Relaxed structures: Fm-3m MgO(100) on F-43m LiAlGe(100)

8 cells of MgO(100) on 4 of LiAlGe(100), with [010] along [011]; the film is strained by +0.6% and +0.6% in the plane and −0.1% along its normal. The learned potential PET-MAD placed the film on the substrate, for up to three pairs of terminations. DFT then relaxed up to 6 Å on each side of the interface, with the rest of the substrate held and the rest of the film rigid, and the same atoms of each slab alone.

The interface (32 Al, 32 Ge, 32 Li, 72 Mg and 72 O atoms), relaxed in r2SCAN+rVV10:
240
Lattice="8.4164 0 0 0 8.4164 0 0 0 56" pbc="T T F"
Li 8.411 0.02 6.66
Li 8.381 4.221 6.656
Ge 1.83 0.006 8.472
Ge 6.584 0.01 8.482
Ge 1.819 4.219 8.463
Ge 6.577 4.224 8.492
Al 8.41 2.119 8.592
Al 8.412 6.325 8.593
Al 4.207 0.006 9.909
Al 4.212 4.215 9.91
Li 2.172 2.12 10.125
Li 6.251 2.111 10.15
Li 2.174 6.316 10.129
Li 6.25 6.331 10.15
Al 0.008 0.006 10.319
Al 0.002 4.212 10.321
Ge 4.205 2.108 11.566
Ge 4.206 6.317 11.566
Ge 0.001 2.107 11.723
Ge 0.002 6.315 11.72
Li 0 0 13.126
Li 4.208 0 13.126
Al 2.104 2.104 13.126
Al 6.312 2.104 13.126
Li 0 4.208 13.126
Li 4.208 4.208 13.126
Al 2.104 6.312 13.126
Al 6.312 6.312 13.126
Ge 2.104 0 14.614
Ge 6.312 0 14.614
Ge 2.104 4.208 14.614
Ge 6.312 4.208 14.614
Al 0 0 16.102
Al 4.208 0 16.102
Li 2.104 2.104 16.102
Li 6.312 2.104 16.102
Al 0 4.208 16.102
Al 4.208 4.208 16.102
Li 2.104 6.312 16.102
Li 6.312 6.312 16.102
Ge 0 2.104 17.59
Ge 4.208 2.104 17.59
Ge 0 6.312 17.59
Ge 4.208 6.312 17.59
Li 0 0 19.078
Li 4.208 0 19.078
Al 2.104 2.104 19.078
Al 6.312 2.104 19.078
Li 0 4.208 19.078
Li 4.208 4.208 19.078
Al 2.104 6.312 19.078
Al 6.312 6.312 19.078
Ge 2.104 0 20.565
Ge 6.312 0 20.565
Ge 2.104 4.208 20.565
Ge 6.312 4.208 20.565
Al 0 0 22.053
Al 4.208 0 22.053
Li 2.104 2.104 22.053
Li 6.312 2.104 22.053
Al 0 4.208 22.053
Al 4.208 4.208 22.053
Li 2.104 6.312 22.053
Li 6.312 6.312 22.053
Ge 0 2.104 23.541
Ge 4.208 2.104 23.541
Ge 0 6.312 23.541
Ge 4.208 6.312 23.541
Li 0 0 25.029
Li 4.208 0 25.029
Al 2.104 2.104 25.029
Al 6.312 2.104 25.029
Li 0 4.208 25.029
Li 4.208 4.208 25.029
Al 2.104 6.312 25.029
Al 6.312 6.312 25.029
Ge 2.073 0 26.492
Ge 6.334 0 26.489
Ge 2.08 4.208 26.512
Ge 6.341 4.208 26.474
Li 6.367 2.144 27.922
Li 6.367 6.272 27.922
Al 4.201 0 27.953
Al 4.234 4.208 27.953
Li 2.046 2.088 28.079
Al 0.002 4.208 28.15
Li 2.046 6.329 28.08
Al 0.009 0 28.158
Ge 4.201 2.11 29.409
Ge 4.201 6.307 29.41
Ge 0.029 2.122 29.571
Ge 0.029 6.295 29.572
Al 6.303 1.447 30.57
Al 6.303 6.971 30.57
Li 3.962 0 30.733
Li 3.864 4.208 30.681
O 6.185 2.075 32.434
O 6.185 6.342 32.434
Mg 8.381 2.107 32.527
Mg 8.381 6.31 32.527
O 4.005 0 32.639
Mg 3.984 2.103 32.582
O 4.069 4.209 32.553
Mg 6.239 4.209 32.597
Mg 3.984 6.315 32.582
Mg 1.898 0.001 32.72
O 1.972 2.116 32.732
Mg 1.89 4.209 32.703
O 8.268 4.209 32.701
O 1.972 6.301 32.732
Mg 6.22 0 32.781
O 8.29 0 32.758
Mg 4.047 0 34.743
O 4.105 2.111 34.718
Mg 4.069 4.209 34.716
O 6.156 4.209 34.691
Mg 8.271 4.209 34.74
O 4.105 6.307 34.718
O 1.972 0 34.797
O 6.152 0 34.759
Mg 8.289 0 34.772
Mg 1.954 2.108 34.762
Mg 6.183 2.117 34.764
O 8.247 2.11 34.762
O 1.978 4.209 34.773
Mg 1.954 6.309 34.762
Mg 6.183 6.3 34.764
O 8.247 6.308 34.762
O 4.072 0 36.845
O 1.969 2.107 36.849
Mg 4.071 2.108 36.837
O 6.168 2.11 36.845
Mg 8.275 2.108 36.844
Mg 1.967 4.209 36.846
O 4.076 4.209 36.837
Mg 6.169 4.209 36.847
O 8.268 4.209 36.846
O 1.969 6.31 36.849
Mg 4.071 6.31 36.837
O 6.168 6.308 36.845
Mg 8.275 6.309 36.844
Mg 1.967 0.001 36.855
Mg 6.168 0 36.853
O 8.27 0 36.856
O 1.965 0.001 38.94
Mg 4.069 0.001 38.94
O 6.173 0.001 38.94
Mg 8.277 0.001 38.94
Mg 1.965 2.105 38.94
O 4.069 2.105 38.94
Mg 6.173 2.105 38.94
O 8.277 2.105 38.94
O 1.965 4.209 38.94
Mg 4.069 4.209 38.94
O 6.173 4.209 38.94
Mg 8.277 4.209 38.94
Mg 1.965 6.313 38.94
O 4.069 6.313 38.94
Mg 6.173 6.313 38.94
O 8.277 6.313 38.94
Mg 1.965 0.001 41.031
O 4.069 0.001 41.031
Mg 6.173 0.001 41.031
O 8.277 0.001 41.031
O 1.965 2.105 41.031
Mg 4.069 2.105 41.031
O 6.173 2.105 41.031
Mg 8.277 2.105 41.031
Mg 1.965 4.209 41.031
O 4.069 4.209 41.031
Mg 6.173 4.209 41.031
O 8.277 4.209 41.031
O 1.965 6.313 41.031
Mg 4.069 6.313 41.031
O 6.173 6.313 41.031
Mg 8.277 6.313 41.031
O 1.965 0.001 43.122
Mg 4.069 0.001 43.122
O 6.173 0.001 43.122
Mg 8.277 0.001 43.122
Mg 1.965 2.105 43.122
O 4.069 2.105 43.122
Mg 6.173 2.105 43.122
O 8.277 2.105 43.122
O 1.965 4.209 43.122
Mg 4.069 4.209 43.122
O 6.173 4.209 43.122
Mg 8.277 4.209 43.122
Mg 1.965 6.313 43.122
O 4.069 6.313 43.122
Mg 6.173 6.313 43.122
O 8.277 6.313 43.122
O 1.963 2.103 45.198
Mg 4.067 2.103 45.215
O 6.171 2.103 45.198
Mg 8.275 2.103 45.215
Mg 1.963 4.207 45.215
O 4.067 4.207 45.198
Mg 6.171 4.207 45.215
O 8.275 4.207 45.198
O 1.963 6.311 45.198
Mg 4.067 6.311 45.215
O 6.171 6.311 45.198
Mg 8.275 6.311 45.215
Mg 1.963 8.415 45.215
O 4.067 8.415 45.198
Mg 6.171 8.415 45.215
O 8.275 8.415 45.198
Mg 1.964 2.103 47.304
O 4.067 2.102 47.285
Mg 6.172 2.103 47.304
O 8.275 2.102 47.285
O 1.963 4.207 47.285
Mg 4.068 4.207 47.304
O 6.171 4.207 47.285
Mg 8.276 4.207 47.304
Mg 1.964 6.311 47.304
O 4.067 6.311 47.285
Mg 6.172 6.311 47.304
O 8.275 6.311 47.285
O 1.963 8.415 47.285
Mg 4.068 8.415 47.304
O 6.171 8.415 47.285
Mg 8.276 8.415 47.304
O 1.964 2.102 49.403
Mg 4.068 2.101 49.386
O 6.172 2.102 49.403
Mg 8.276 2.101 49.386
Mg 1.964 4.205 49.386
O 4.068 4.206 49.403
Mg 6.172 4.205 49.386
O 8.276 4.206 49.403
O 1.964 6.31 49.403
Mg 4.068 6.309 49.386
O 6.172 6.31 49.403
Mg 8.276 6.309 49.386
Mg 1.964 8.414 49.386
O 4.068 8.414 49.403
Mg 6.172 8.414 49.386
O 8.276 8.414 49.403

The strained slab of Fm-3m MgO(100) alone (72 Mg and 72 O atoms), relaxed in r2SCAN+rVV10:
144
Lattice="8.4164 0 0 0 8.4164 0 0 0 30.24" pbc="T T F"
O 4.079 0.003 6.723
O 8.287 0.003 6.723
O 1.975 2.107 6.723
O 6.183 2.107 6.723
O 4.079 4.211 6.723
O 8.287 4.211 6.723
O 1.975 6.315 6.723
O 6.183 6.315 6.723
Mg 1.975 0.003 6.764
Mg 6.183 0.003 6.764
Mg 4.079 2.107 6.764
Mg 8.287 2.107 6.764
Mg 1.975 4.211 6.764
Mg 6.183 4.211 6.764
Mg 4.079 6.315 6.764
Mg 8.287 6.315 6.764
O 1.975 0.003 8.844
Mg 4.079 0.003 8.837
O 6.183 0.003 8.844
Mg 8.287 0.003 8.837
Mg 1.975 2.107 8.837
O 4.079 2.107 8.844
Mg 6.183 2.107 8.837
O 8.287 2.107 8.844
O 1.975 4.211 8.844
Mg 4.079 4.211 8.837
O 6.183 4.211 8.844
Mg 8.287 4.211 8.837
Mg 1.975 6.315 8.837
O 4.079 6.315 8.844
Mg 6.183 6.315 8.837
O 8.287 6.315 8.844
Mg 1.975 0.003 10.936
O 4.079 0.003 10.935
Mg 6.183 0.003 10.936
O 8.287 0.003 10.935
O 1.975 2.107 10.935
Mg 4.079 2.107 10.936
O 6.183 2.107 10.935
Mg 8.287 2.107 10.936
Mg 1.975 4.211 10.936
O 4.079 4.211 10.935
Mg 6.183 4.211 10.936
O 8.287 4.211 10.935
O 1.975 6.315 10.935
Mg 4.079 6.315 10.936
O 6.183 6.315 10.935
Mg 8.287 6.315 10.936
O 1.975 0.003 13.029
Mg 4.079 0.003 13.029
O 6.183 0.003 13.029
Mg 8.287 0.003 13.029
Mg 1.975 2.107 13.029
O 4.079 2.107 13.029
Mg 6.183 2.107 13.029
O 8.287 2.107 13.029
O 1.975 4.211 13.029
Mg 4.079 4.211 13.029
O 6.183 4.211 13.029
Mg 8.287 4.211 13.029
Mg 1.975 6.315 13.029
O 4.079 6.315 13.029
Mg 6.183 6.315 13.029
O 8.287 6.315 13.029
Mg 1.975 0.003 15.12
O 4.079 0.003 15.12
Mg 6.183 0.003 15.12
O 8.287 0.003 15.12
O 1.975 2.107 15.12
Mg 4.079 2.107 15.12
O 6.183 2.107 15.12
Mg 8.287 2.107 15.12
Mg 1.975 4.211 15.12
O 4.079 4.211 15.12
Mg 6.183 4.211 15.12
O 8.287 4.211 15.12
O 1.975 6.315 15.12
Mg 4.079 6.315 15.12
O 6.183 6.315 15.12
Mg 8.287 6.315 15.12
O 1.975 0.003 17.211
Mg 4.079 0.003 17.211
O 6.183 0.003 17.211
Mg 8.287 0.003 17.211
Mg 1.975 2.107 17.211
O 4.079 2.107 17.211
Mg 6.183 2.107 17.211
O 8.287 2.107 17.211
O 1.975 4.211 17.211
Mg 4.079 4.211 17.211
O 6.183 4.211 17.211
Mg 8.287 4.211 17.211
Mg 1.975 6.315 17.211
O 4.079 6.315 17.211
Mg 6.183 6.315 17.211
O 8.287 6.315 17.211
Mg 1.973 0.001 19.304
O 4.077 0.002 19.287
Mg 6.181 0.001 19.304
O 8.286 0.002 19.287
O 1.973 2.106 19.287
Mg 4.077 2.106 19.304
O 6.181 2.106 19.287
Mg 8.286 2.106 19.304
Mg 1.973 4.21 19.304
O 4.077 4.21 19.287
Mg 6.181 4.21 19.304
O 8.286 4.21 19.287
O 1.973 6.314 19.287
Mg 4.077 6.314 19.304
O 6.181 6.314 19.287
Mg 8.286 6.314 19.304
O 1.973 0.001 21.375
Mg 4.078 0.001 21.393
O 6.181 0.001 21.375
Mg 8.286 0.001 21.393
Mg 1.974 2.105 21.393
O 4.077 2.105 21.375
Mg 6.182 2.105 21.393
O 8.285 2.105 21.375
O 1.973 4.209 21.375
Mg 4.078 4.209 21.393
O 6.181 4.209 21.375
Mg 8.286 4.209 21.393
Mg 1.974 6.313 21.393
O 4.077 6.313 21.375
Mg 6.182 6.313 21.393
O 8.285 6.313 21.375
Mg 1.974 0 23.475
O 4.078 0 23.493
Mg 6.182 0 23.475
O 8.286 0 23.493
O 1.974 2.104 23.493
Mg 4.078 2.104 23.475
O 6.182 2.104 23.493
Mg 8.286 2.104 23.475
Mg 1.974 4.208 23.475
O 4.078 4.208 23.493
Mg 6.182 4.208 23.475
O 8.286 4.208 23.493
O 1.974 6.312 23.493
Mg 4.078 6.312 23.475
O 6.182 6.312 23.493
Mg 8.286 6.312 23.475
